Relaxed surfaces of Pd7Ga (Fm-3m)

Miller indices refer to the conventional cell with roughly a = 7.9 Å. A slab's termination, or an adsorbate's site, needn't be the most stable one. Unless it was free, the lattice is the bulk crystal's, which may come from another functional.

A (111) slab (3 Ga and 21 Pd atoms), relaxed in r2SCAN with the first 8 atoms held:
24
Lattice="5.506 0 0 -2.753 4.7684 0 0 0 25.5191" pbc="T T F"
Pd 0 1.589 11.636
Ga 2.753 1.589 11.636
Pd -1.377 3.974 11.636
Pd 1.377 3.974 11.636
Pd 1.377 0.795 13.883
Pd 4.13 0.795 13.883
Pd 0 3.179 13.883
Pd 2.753 3.179 13.883
Pd 1.376 0.794 7.109
Pd 4.13 0.794 7.109
Pd 2.753 3.18 7.109
Ga 0 3.179 7.268
Pd 0 0 9.371
Pd 2.753 0.006 9.39
Pd 1.381 2.381 9.39
Pd 4.125 2.381 9.39
Pd 2.753 0 16.122
Pd -1.377 2.384 16.122
Pd 1.377 2.384 16.122
Ga 0 0 16.176
Pd 0 1.57 18.345
Pd -1.393 3.983 18.345
Pd 1.393 3.983 18.345
Pd 2.753 1.589 18.392

A (100) slab (3 Ga and 21 Pd atoms), relaxed in r2SCAN with the first 8 atoms held:
24
Lattice="5.506 0 0 0 5.506 0 0 0 24.0134" pbc="T T F"
Ga 0 0 11.033
Pd 2.753 0 11.033
Pd 0 2.753 11.033
Pd 2.753 2.753 11.033
Pd 1.377 1.377 12.98
Pd 4.13 1.377 12.98
Pd 1.377 4.13 12.98
Pd 4.13 4.13 12.98
Pd 0 0 7.09
Pd 2.753 0 7.132
Pd 0 2.753 7.132
Ga 2.753 2.753 7.328
Pd 1.367 1.367 9.085
Pd 4.139 1.367 9.085
Pd 1.367 4.139 9.085
Pd 4.139 4.139 9.085
Pd 0 0 14.932
Pd 2.753 0 14.912
Pd 0 2.753 14.912
Ga 2.753 2.753 14.955
Pd 1.402 1.402 16.814
Pd 4.104 1.402 16.814
Pd 1.402 4.104 16.814
Pd 4.104 4.104 16.814

A (110) slab (4 Ga and 28 Pd atoms), relaxed in r2SCAN:
32
Lattice="5.506 0 0 0 7.7867 0 0 0 25.292" pbc="T T F"
Pd 1.402 1.856 7.299
Pd 4.104 1.856 7.299
Pd 2.753 3.903 8.499
Pd 0 7.739 8.514
Ga 2.753 0.073 8.641
Pd 0 3.912 8.589
Pd 1.399 5.875 9.789
Pd 4.107 5.875 9.789
Pd 1.365 1.964 9.956
Pd 4.141 1.964 9.956
Ga 0 3.943 11.243
Pd 2.753 3.919 11.258
Pd 0 7.761 11.269
Pd 2.753 7.781 11.301
Pd 1.375 5.829 12.622
Pd 4.131 5.829 12.622
Pd 1.378 1.936 12.67
Pd 4.128 1.936 12.67
Pd 0 0.026 14.034
Ga 2.753 0.05 14.049
Pd 0 3.887 13.991
Pd 2.753 3.868 14.023
Pd 1.388 5.857 15.336
Pd 4.118 5.857 15.336
Pd 1.354 1.982 15.504
Pd 4.152 1.982 15.504
Pd 2.753 0.019 16.704
Ga 0 3.966 16.651
Pd 0 0.01 16.793
Pd 2.753 3.846 16.778
Pd 1.351 5.749 17.993
Pd 4.155 5.749 17.993

A (331) slab (6 Ga and 42 Pd atoms), relaxed in r2SCAN with the first 16 atoms held:
48
Lattice="5.506 0 0 2.753 12.0001 0 0 0 24.1051" pbc="T T F"
Pd 2.753 4.421 10.713
Pd 5.506 4.421 10.713
Pd 4.13 10.421 10.713
Pd 6.883 10.421 10.713
Ga 2.753 0.632 11.606
Pd 5.506 0.632 11.606
Pd 4.13 6.632 11.606
Pd 6.883 6.632 11.606
Pd 1.377 2.842 12.499
Pd 4.13 2.842 12.499
Pd 2.753 8.842 12.499
Pd 5.506 8.842 12.499
Pd 2.753 5.053 13.392
Ga 5.506 5.053 13.392
Pd 4.13 11.053 13.392
Pd 6.883 11.053 13.392
Pd 1.349 1.722 7.219
Pd 4.157 1.722 7.219
Pd 5.506 7.642 7.23
Pd 2.753 7.644 7.41
Pd 2.753 3.826 8.013
Pd 4.128 9.834 8.042
Pd 6.884 9.834 8.042
Ga 5.506 3.74 8.146
Pd 2.753 0.004 8.914
Pd 4.159 5.909 8.858
Pd 6.853 5.909 8.858
Pd 2.753 11.993 8.853
Ga 2.753 8.246 9.848
Pd 5.506 8.197 9.824
Pd 1.389 2.182 9.855
Pd 4.117 2.182 9.855
Pd 2.753 1.251 14.239
Pd 5.506 1.271 14.298
Pd 4.126 7.271 14.257
Pd 6.886 7.271 14.257
Pd 1.389 3.484 15.247
Pd 4.117 3.484 15.247
Ga 2.753 9.53 15.213
Pd 5.506 9.521 15.185
Pd 5.506 5.674 15.989
Pd 2.753 5.692 16.093
Pd 4.126 11.653 16.105
Pd 6.886 11.653 16.105
Ga 2.753 1.803 16.71
Pd 4.1 7.965 16.818
Pd 6.912 7.965 16.818
Pd 5.506 1.863 16.93
